Relaxed surfaces of Na2Pb3Br8 (R-3m)

Miller indices refer to the conventional cell with roughly a = 8.7 Å, c = 21.6 Å. A slab's termination, or an adsorbate's site, needn't be the most stable one. Unless it was free, the lattice is the bulk crystal's, which may come from another functional.

A (0001) slab (16 Br, 4 Na and 6 Pb atoms), relaxed in r2SCAN+rVV10:
26
Lattice="8.4654 0 0 -4.2327 7.3313 0 0 0 29.6849" pbc="T T F"
Na 0 0 8.048
Br 0 2.434 9.385
Br 4.233 2.444 9.36
Br -2.124 6.114 9.385
Br 2.124 6.114 9.385
Pb 2.117 1.222 11.177
Pb 6.348 1.222 11.177
Pb 4.233 4.887 11.177
Br 0 0 12.954
Br 4.233 0.065 12.995
Br 2.173 3.633 12.995
Br 6.293 3.633 12.995
Na 0 4.888 14.724
Na 4.233 2.444 14.961
Br 0 0 16.731
Br -2.06 3.698 16.69
Br 2.06 3.698 16.69
Br 0 7.266 16.69
Pb 0 2.445 18.508
Pb -2.116 6.109 18.508
Pb 2.116 6.109 18.508
Br 2.108 1.217 20.3
Br 6.357 1.217 20.3
Br 0 4.888 20.325
Br 4.233 4.897 20.3
Na 0 0 21.637

A (10-11) slab (16 Br, 4 Na and 6 Pb atoms), relaxed in r2SCAN+rVV10 with the first 12 atoms held:
26
Lattice="8.4654 0 0 -4.2327 7.7168 0 0 0 26.9681" pbc="T T F"
Br -2.064 5.602 10.867
Br 2.064 5.602 10.867
Pb 4.233 0 11.481
Br 2.169 2.115 12.095
Br 6.297 2.115 12.095
Na 4.233 4.352 12.604
Br 0 6.798 14.364
Br 4.233 6.792 14.43
Pb 2.116 1.161 14.958
Pb 6.349 1.161 14.958
Br 4.233 3.247 15.486
Br 0 3.24 15.552
Br 0 4.295 7.697
Br 4.233 4.293 7.757
Pb -2.185 6.305 8.097
Pb 2.185 6.305 8.097
Br 4.233 0.721 8.653
Br 0 0.596 8.878
Na 0 3.165 10.363
Na 4.233 5.677 17.281
Br 2.037 0.243 17.736
Br 6.429 0.243 17.736
Na 0 6.129 17.701
Pb 0 2.498 18.475
Br -2.043 4.414 18.775
Br 2.043 4.414 18.775

A (10-14) slab (24 Br, 6 Na and 9 Pb atoms), relaxed in r2SCAN+rVV10 with the first 16 atoms held:
39
Lattice="8.4654 0 0 0 12.2118 0 0 0 28.1145" pbc="T T F"
Na 4.233 4.693 11.804
Br 0 7.705 11.858
Br 4.233 7.737 11.916
Br 2.169 2.563 12.66
Br 6.297 2.563 12.66
Pb 4.233 0.475 13.359
Br 2.169 10.599 14.059
Br 6.297 10.599 14.059
Br 4.233 5.425 14.803
Br 0 5.457 14.861
Na 4.233 8.47 14.914
Pb 2.116 3.409 15.556
Pb 6.349 3.409 15.556
Na 0 10.561 16.199
Br 0 1.394 16.31
Br 4.233 1.362 16.252
Na 0 10.641 7.876
Br 2.108 8.892 8.304
Br 6.358 8.892 8.304
Pb 0 6.598 9.139
Br 2.024 4.692 9.689
Br 6.442 4.692 9.689
Br 4.233 11.82 10.431
Br 0 11.921 10.376
Na 0 2.854 10.749
Pb 2.14 9.761 11.113
Pb 6.326 9.761 11.113
Br 2.046 8.517 17.198
Br 6.419 8.517 17.198
Pb 0 6.192 17.896
Br 2.026 4.147 18.491
Br 6.44 4.147 18.491
Na 0 2.112 19.036
Br 0 11.404 19.244
Br 4.233 11.294 19.291
Pb 2.209 9.316 19.919
Pb 6.257 9.316 19.919
Br 4.233 7.302 20.371
Br 0 7.204 20.649

A (10-17) slab (32 Br, 8 Na and 12 Pb atoms), relaxed in r2SCAN+rVV10 with the first 22 atoms held:
52
Lattice="8.4654 0 0 -4.2327 18.6065 0 0 0 28.6297" pbc="T T F"
Na 4.233 18.388 12.424
Br 0 5.057 12.519
Br 4.233 5.102 12.567
Pb 4.233 10.252 12.801
Br 4.233 15.403 13.035
Br 0 15.448 13.083
Na 4.233 2.117 13.178
Br 2.169 8.389 13.974
Br 6.297 8.389 13.974
Pb -2.116 13.623 14.243
Pb 2.116 13.623 14.243
Br 2.169 0.25 14.513
Br 6.297 0.25 14.513
Na 4.233 6.522 15.308
Br 4.233 11.797 15.403
Br 0 11.842 15.452
Pb 0 16.993 15.685
Br 4.233 3.536 15.919
Br 0 3.582 15.967
Na 0 8.857 16.062
Br -2.064 15.129 16.858
Br 2.064 15.129 16.858
Na 0 6.841 7.993
Br 2.123 5.269 8.806
Br 6.342 5.269 8.806
Br 0 8.658 10.107
Pb 0 3.27 10.185
Br 4.233 8.735 10.153
Na 4.233 13.667 10.788
Br 2.011 1.475 11.091
Br 6.455 1.475 11.091
Pb 2.132 6.866 11.287
Pb 6.334 6.866 11.287
Br -2.12 12.087 11.626
Br 2.12 12.087 11.626
Pb 2.102 1.746 17.114
Pb 6.363 1.746 17.114
Br 2.082 7.243 17.543
Br 6.383 7.243 17.543
Na 0 13.319 17.863
Br 0 18.544 18.311
Br 4.233 18.562 18.331
Pb 0 5.162 18.641
Br 0 10.533 18.872
Br 4.233 10.447 18.98
Br 2.078 3.357 19.722
Br 6.387 3.357 19.722
Pb 2.199 8.657 20.008
Pb 6.266 8.657 20.008
Na 0 1.67 20.529
Br 4.233 6.825 20.956
Br 0 6.72 21.14

A (11-23) slab (24 Br, 6 Na and 9 Pb atoms), relaxed in r2SCAN+rVV10 with the first 17 atoms held:
39
Lattice="8.8015 0 0 4.0711 14.086 0 0 0 25.8258" pbc="T T F"
Br 3.5 6.62 11.087
Br 8.65 8.916 11.074
Br 5.541 13.598 11.101
Br 6.564 1.887 11.165
Na 3.609 1.501 11.97
Pb 9.461 6.169 12.026
Pb 11.496 13.212 12.026
Na 6.511 10.837 12.083
Br 3.556 10.451 12.888
Br 1.47 3.422 12.978
Br 6.62 5.718 12.965
Br 8.65 12.826 12.952
Pb 7.425 2.942 13.858
Br 4.579 2.461 14.738
Br 8.231 0.165 14.752
Br 10.272 7.143 14.765
Br 6.564 9.518 14.829
Br 5.534 5.909 7.545
Br 10.427 8.215 7.621
Br 8.504 1.499 7.653
Pb 4.798 13.158 8.351
Pb 2.855 5.405 8.461
Na 7.542 7.724 8.645
Na 6.42 3.356 8.669
Br 10.983 12.305 9.103
Br 3.565 2.728 9.227
Br 5.533 10.01 9.249
Br 8.703 5.078 9.4
Pb 2.734 9.366 10.035
Na 3.685 8.776 15.295
Na 2.541 4.57 15.559
Pb 9.3 13.758 15.634
Pb 7.386 6.569 15.884
Br 10.115 10.914 16.382
Br 8.49 3.921 16.511
Br 6.689 13.254 16.535
Br 4.606 6.381 16.69
Pb 7.536 10.418 17.344
Br 8.339 7.835 18.336

A (01-12) slab (32 Br, 8 Na and 12 Pb atoms), relaxed in r2SCAN+rVV10 with the first 22 atoms held:
52
Lattice="8.8015 0 0 0 16.9309 0 0 0 27.014" pbc="T T F"
Br 3.919 2.064 11.46
Na 1.78 4.233 11.537
Br 3.919 6.401 11.46
Br 3.919 10.529 11.46
Na 1.78 12.698 11.537
Br 3.919 14.867 11.46
Br 7.627 4.233 12.43
Br 7.627 12.698 12.43
Br 7.571 0 12.466
Br 7.571 8.465 12.466
Pb 4.73 0 13.507
Pb 4.73 8.465 13.507
Br 1.889 0 14.548
Br 1.889 8.465 14.548
Br 1.833 4.233 14.584
Br 1.833 12.698 14.584
Na 7.68 4.233 15.477
Na 7.68 12.698 15.477
Br 5.541 2.064 15.554
Br 5.541 6.401 15.554
Br 5.541 10.529 15.554
Br 5.541 14.867 15.554
Pb 0.147 4.233 7.447
Br 6.299 4.233 8.187
Br 6.019 12.698 8.382
Br 5.701 0.088 8.534
Br 5.701 8.378 8.534
Br 0.874 2.27 9.258
Br 0.874 6.195 9.258
Br 0.794 10.56 9.416
Br 0.794 14.836 9.416
Na 2.927 8.671 9.599
Na 2.927 16.725 9.599
Pb 6.861 10.698 10.274
Pb 6.861 14.699 10.274
Pb 6.706 1.978 10.516
Pb 6.706 6.487 10.516
Pb 2.755 1.978 16.498
Pb 2.755 6.487 16.498
Pb 2.6 10.698 16.74
Pb 2.6 14.699 16.74
Na 6.534 8.671 17.415
Na 6.534 16.725 17.415
Br 8.667 10.56 17.598
Br 8.667 14.836 17.598
Br 8.586 2.27 17.757
Br 8.586 6.195 17.757
Br 3.76 0.088 18.48
Br 3.76 8.378 18.48
Br 3.441 12.698 18.632
Br 3.162 4.233 18.827
Pb 0.512 4.233 19.567

A (21-31) slab (32 Br, 8 Na and 12 Pb atoms), relaxed in r2SCAN+rVV10 with the first 22 atoms held:
52
Lattice="8.8015 0 0 -3.4119 18.7744 0 0 0 25.1629" pbc="T T F"
Pb 6.766 3.447 10.436
Pb 0.659 12.834 10.436
Br 0.811 2.483 10.713
Br 3.5 11.82 10.671
Na -1.121 8.813 11.366
Br 1.833 7.943 11.568
Br 4.579 17.269 11.636
Pb -1.376 16.282 11.811
Br 1.47 15.294 11.985
Br 7.627 5.845 12.053
Na 1.78 4.975 12.255
Br -0.152 11.305 12.908
Br 5.96 1.969 12.95
Pb 0 0.954 13.185
Pb 2.695 10.341 13.185
Br -0.571 18.714 13.42
Br 5.541 9.378 13.462
Na 3.609 15.708 14.116
Br -2.238 14.838 14.317
Br 3.919 5.389 14.385
Pb 6.766 4.401 14.56
Br 0.811 3.414 14.734
Br 4.721 16.62 7.504
Br 1.88 6.919 7.593
Pb -1.636 15.396 7.627
Pb 4.777 5.969 7.761
Br 7.423 4.869 7.966
Br 1.378 14.358 8.065
Br 5.891 1.014 9.034
Br -0.222 10.302 9.001
Pb 2.498 9.233 9.057
Br -0.562 17.563 9.148
Br 5.383 8.132 9.388
Na 2.553 16.786 9.427
Na 3.228 1.649 9.47
Br 3.887 4.486 10.031
Br -2.248 13.97 10.017
Br 3.562 12.77 14.791
Na -2.061 11.911 15.064
Br 4.823 18.212 15.648
Pb 5.02 7.994 15.933
Br 1.919 9.27 15.941
Br -1.188 6.942 15.951
Pb -1.049 17.182 15.966
Br 1.672 16.384 16.133
Na 3.264 3.227 16.198
Na 5.767 0.328 16.81
Br 0.035 12.767 16.867
Br 5.97 3.13 17.074
Pb 2.538 11.709 17.216
Br 5.6 10.424 17.302
Br 2.988 0.727 17.509
